Relaxed surfaces of CdHg2Te2Se (Imm2)

Miller indices refer to the conventional cell with roughly a = 4.5 Å, b = 13.6 Å, c = 6.4 Å. A slab's termination, or an adsorbate's site, needn't be the most stable one. Unless it was free, the lattice is the bulk crystal's, which may come from another functional.

A (132) slab (5 Cd, 10 Hg, 5 Se and 10 Te atoms), relaxed in r2SCAN+rVV10 with the first 6 atoms held:
30
Lattice="7.827 0 0 -0.0194 11.0694 0 0 0 23.6033" pbc="T T F"
Hg 6.525 3.822 11.705
Te 6.555 1.013 11.788
Te 1.38 4.703 11.817
Hg 1.46 7.512 11.797
Se 3.977 8.419 11.77
Cd 3.918 0.013 11.898
Te 1.369 4.583 6.983
Te 4.166 8.257 7.044
Se 6.58 1.11 7.173
Hg 1.724 7.21 7.786
Hg 4.395 10.869 7.853
Cd 6.795 3.579 7.967
Hg 7.803 0.196 9.309
Hg 2.591 3.874 9.379
Te 2.654 1.04 9.595
Se 5.165 4.776 9.586
Cd 5.172 7.446 9.554
Te 0.004 8.439 9.558
Se 2.614 0.999 14.009
Te 5.177 4.795 13.983
Te 0.019 8.457 14.038
Hg 5.117 7.65 14.109
Hg 7.825 0.227 14.221
Cd 2.602 3.648 14.19
Hg 6.989 3.644 15.693
Cd 1.712 7.074 15.729
Hg 4.26 11.018 15.736
Se 1.488 4.583 16.388
Te 6.661 1.047 16.617
Te 4.02 8.375 16.565

A (010) slab (2 Cd, 4 Hg, 2 Se and 4 Te atoms), relaxed in r2SCAN+rVV10:
12
Lattice="4.5247 0 0 0 6.3751 0 0 0 25.6247" pbc="T T F"
Te 0 4.65 6.958
Hg 2.262 3.383 7.913
Cd 0 6.297 9.224
Se 2.262 1.328 9.536
Te 0 4.565 11.528
Hg 2.262 2.898 11.781
Hg 0 6.086 13.844
Te 2.262 1.378 14.097
Se 0 4.515 16.089
Cd 2.262 3.109 16.401
Hg 0 0.195 17.712
Te 2.262 1.463 18.667

A (100) slab (5 Cd, 10 Hg, 5 Se and 10 Te atoms), relaxed in r2SCAN+rVV10:
30
Lattice="6.3751 0 0 0 13.5622 0 0 0 23.4293" pbc="T T F"
Te 4.633 2.219 6.889
Te 4.633 11.343 6.889
Se 4.561 6.781 7.147
Hg 5.805 4.579 7.739
Hg 5.805 8.983 7.739
Cd 6.009 0 7.844
Hg 3.198 2.192 9.278
Hg 3.198 11.37 9.278
Se 1.602 0 9.517
Te 1.594 4.53 9.463
Cd 3.318 6.781 9.472
Te 1.594 9.033 9.463
Cd 0.129 0 11.715
Te 4.695 2.198 11.715
Hg 6.273 4.531 11.715
Se 4.762 6.781 11.715
Hg 6.273 9.031 11.715
Te 4.695 11.364 11.715
Se 1.602 0 13.912
Te 1.594 4.53 13.967
Cd 3.318 6.781 13.957
Te 1.594 9.033 13.967
Hg 3.198 2.192 14.152
Hg 3.198 11.37 14.152
Cd 6.009 0 15.585
Hg 5.805 4.579 15.691
Hg 5.805 8.983 15.691
Se 4.561 6.781 16.283
Te 4.633 2.219 16.54
Te 4.633 11.343 16.54

A (130) slab (10 Cd, 20 Hg, 10 Se and 20 Te atoms), relaxed in r2SCAN+rVV10:
60
Lattice="6.3751 0 0 0 19.1882 0 0 0 30.4998" pbc="T T F"
Hg 6.238 16.054 8.529
Te 4.424 4.986 8.673
Te 1.697 7.828 8.696
Hg 6.214 9.678 8.682
Te 1.681 14.151 8.659
Te 4.421 17.95 8.74
Cd 6.251 3.079 8.833
Se 4.423 11.345 8.933
Se 1.628 1.342 8.959
Hg 3.038 16.043 10.348
Hg 3.02 3.188 10.408
Hg 6.221 6.426 10.388
Hg 6.207 12.834 10.394
Cd 3.146 9.548 10.489
Cd 6.341 19.133 10.543
Se 4.666 7.966 12.012
Te 1.414 11.145 12.043
Se 1.426 17.477 12.024
Te 4.676 1.636 12.094
Te 1.436 4.822 12.096
Te 4.658 14.484 12.067
Hg 2.94 19.094 13.483
Cd 3.238 6.399 13.606
Hg 6.118 9.515 13.635
Hg 3.023 12.809 13.621
Cd 0.03 15.974 13.723
Hg 6.22 3.265 13.836
Te 1.47 7.943 15.207
Se 1.45 14.325 15.229
Te 4.675 17.632 15.204
Te 1.488 1.548 15.296
Se 4.638 4.855 15.271
Te 4.657 11.237 15.293
Hg 3.032 15.915 16.664
Cd 3.217 3.206 16.777
Hg 6.21 6.371 16.878
Hg 2.931 9.665 16.865
Cd 0.051 12.781 16.894
Hg 6.128 0.085 17.017
Te 1.471 4.696 18.433
Te 4.624 14.358 18.404
Te 1.488 17.544 18.405
Se 4.613 1.703 18.476
Te 4.602 8.035 18.457
Se 1.478 11.214 18.488
Cd 3.154 0.046 19.956
Cd 6.333 9.632 20.01
Hg 3.02 6.346 20.106
Hg 3.034 12.754 20.112
Hg 6.207 15.992 20.092
Hg 6.225 3.137 20.152
Se 4.816 17.838 21.541
Se 1.236 7.835 21.567
Cd 3.064 16.1 21.667
Te 1.233 1.23 21.76
Te 4.869 5.028 21.841
Hg 3.027 9.502 21.818
Te 4.885 11.352 21.804
Te 1.237 14.194 21.827
Hg 3.051 3.126 21.971

A (143) slab (7 Cd, 14 Hg, 7 Se and 14 Te atoms), relaxed in r2SCAN+rVV10 with the first 15 atoms held:
42
Lattice="7.827 0 0 -1.3272 14.9376 0 0 0 25.6468" pbc="T T F"
Te 6.555 2.01 11.065
Cd 3.918 1.038 11.325
Se 2.669 13.324 11.601
Hg 0.152 12.431 11.765
Hg 5.217 8.77 12.232
Te 0.072 9.657 12.209
Te 5.247 6.005 12.738
Cd 2.61 5.033 12.998
Se 2.688 2.381 13.274
Hg 0.171 1.489 13.438
Hg 3.91 12.765 13.905
Te 6.592 13.653 13.882
Te 3.94 10.001 14.411
Cd 1.302 9.029 14.671
Se 1.38 6.377 14.947
Te 2.711 13.023 7.077
Te 0.039 8.627 7.501
Hg 0.885 11.191 7.543
Se 5.23 5.462 8.236
Te 2.988 1.496 8.671
Cd 5.417 8.015 8.686
Hg 3.096 4.177 9.121
Te 6.643 12.769 9.32
Cd 3.873 12.251 9.429
Hg 0.572 0.539 9.525
Hg 1.378 8.487 9.942
Se 3.855 9.548 10.048
Hg 6.525 4.765 10.386
Te 1.334 5.719 10.614
Hg 6.57 5.656 15.198
Hg 3.872 2.083 15.635
Te 6.638 2.774 15.558
Te 2.344 14.092 15.884
Hg 5.732 9.111 16.297
Cd -0.176 12.646 16.315
Hg 3.023 5.587 16.791
Se 0.223 10.149 16.834
Cd 0.598 1.683 17.374
Hg 4.513 14.09 17.355
Te 5.438 6.669 17.56
Te 2.869 3.071 18.046
Se -1.077 14.203 18.377

A (143) slab (7 Cd, 14 Hg, 7 Se and 14 Te atoms), relaxed in r2SCAN+rVV10 with the first 15 atoms held:
42
Lattice="7.827 0 0 -1.3272 14.9376 0 0 0 25.5845" pbc="T T F"
Cd 6.514 3.989 10.796
Se 6.592 1.338 11.072
Hg 4.075 0.445 11.235
Hg -0.013 11.721 11.702
Te 2.669 12.609 11.679
Te 0.017 8.957 12.209
Cd 5.206 7.985 12.469
Se 5.285 5.333 12.745
Hg 2.767 4.44 12.908
Hg 0.006 0.779 13.375
Te 2.688 1.666 13.352
Te 6.536 12.952 13.882
Cd 3.898 11.98 14.142
Se 3.977 9.328 14.418
Hg 1.46 8.436 14.581
Te 2.465 12.17 6.905
Se 0.001 8.366 7.691
Cd 0.32 10.937 8.012
Te 5.477 4.498 8.228
Hg 5.68 7.195 8.633
Te 2.921 0.807 8.662
Hg 3.039 3.515 9.131
Hg 3.763 11.644 9.17
Se 6.427 12.343 9.505
Cd -0.81 14.893 9.643
Hg 1.388 7.854 9.826
Te 3.98 8.83 10.083
Te 1.311 5.084 10.607
Hg 6.409 4.948 15.134
Te 1.357 5.638 15.052
Te 6.504 2.06 15.509
Cd 3.882 0.971 15.791
Se 2.462 13.226 16.049
Hg 5.601 8.412 16.249
Hg -0.278 12.055 16.322
Cd 3.077 4.558 16.91
Te 0.238 9.461 16.969
Hg 0.588 1.255 17.286
Te 5.381 5.951 17.529
Hg 4.464 13.406 17.484
Se 2.903 2.179 17.934
Te -1.024 13.693 18.616

A (112) slab (5 Cd, 10 Hg, 5 Se and 10 Te atoms), relaxed in r2SCAN+rVV10 with the first 10 atoms held:
30
Lattice="7.827 0 0 -2.6151 9.7657 0 0 0 26.403" pbc="T T F"
Te -1.215 5.993 11.536
Hg 0.172 8.436 11.49
Hg 3.93 6.431 12.308
Te 2.652 3.929 12.378
Se 6.612 1.845 13.2
Cd 0.014 4.208 13.345
Hg 4.095 2.165 14.049
Te 0.092 9.487 14.095
Hg 0.025 0.16 14.867
Te 3.96 7.423 14.937
Te 5.222 6.443 7.017
Se 1.367 4.7 7.959
Hg -1.811 8.566 8.314
Cd 2.943 6.613 8.62
Te 5.344 2.359 8.655
Hg -1.076 4.75 8.985
Hg 2.937 3.339 9.561
Te 1.446 0.705 10.012
Cd 6.487 0.909 10.723
Se 2.729 8.208 10.675
Se -0.139 5.415 15.738
Cd 1.328 7.653 15.881
Te 3.834 3.331 16.635
Hg 0.941 3.335 16.791
Hg 5.173 5.881 16.997
Te 0.086 0.928 17.645
Cd 5.12 1.119 17.609
Se 1.792 8.509 18.358
Hg -0.575 8.016 18.924
Te 5.113 6.689 19.583

A (112) slab (5 Cd, 10 Hg, 5 Se and 10 Te atoms), relaxed in r2SCAN+rVV10 with the first 10 atoms held:
30
Lattice="7.827 0 0 -2.6151 9.7657 0 0 0 26.4715" pbc="T T F"
Se 2.689 8.116 11.459
Cd 6.533 0.713 11.604
Hg 0.172 8.436 12.308
Te -1.215 5.993 12.354
Hg 3.93 6.431 13.126
Te 2.652 3.929 13.197
Se 6.612 1.845 14.018
Cd 0.014 4.208 14.163
Hg 4.095 2.165 14.867
Te 0.092 9.487 14.913
Te 1.348 8.534 6.962
Te 5.187 6.546 7.772
Hg 4.785 0.855 8.307
Hg -1.031 8.639 8.454
Se 1.429 4.656 8.684
Cd 2.707 6.951 9.034
Hg -0.914 5.334 9.584
Te 5.354 2.755 10.032
Hg 2.511 3.199 10.498
Te 1.379 0.52 10.655
Te 3.84 7.572 15.705
Hg 0.09 0.275 15.81
Se 0.041 5.45 16.53
Hg 5.224 5.458 16.764
Cd 1.261 7.891 16.984
Te 3.905 3.199 17.552
Hg 0.951 3.329 17.651
Te 0.221 0.917 18.555
Cd 5.275 0.879 18.598
Se 1.176 8.772 19.333
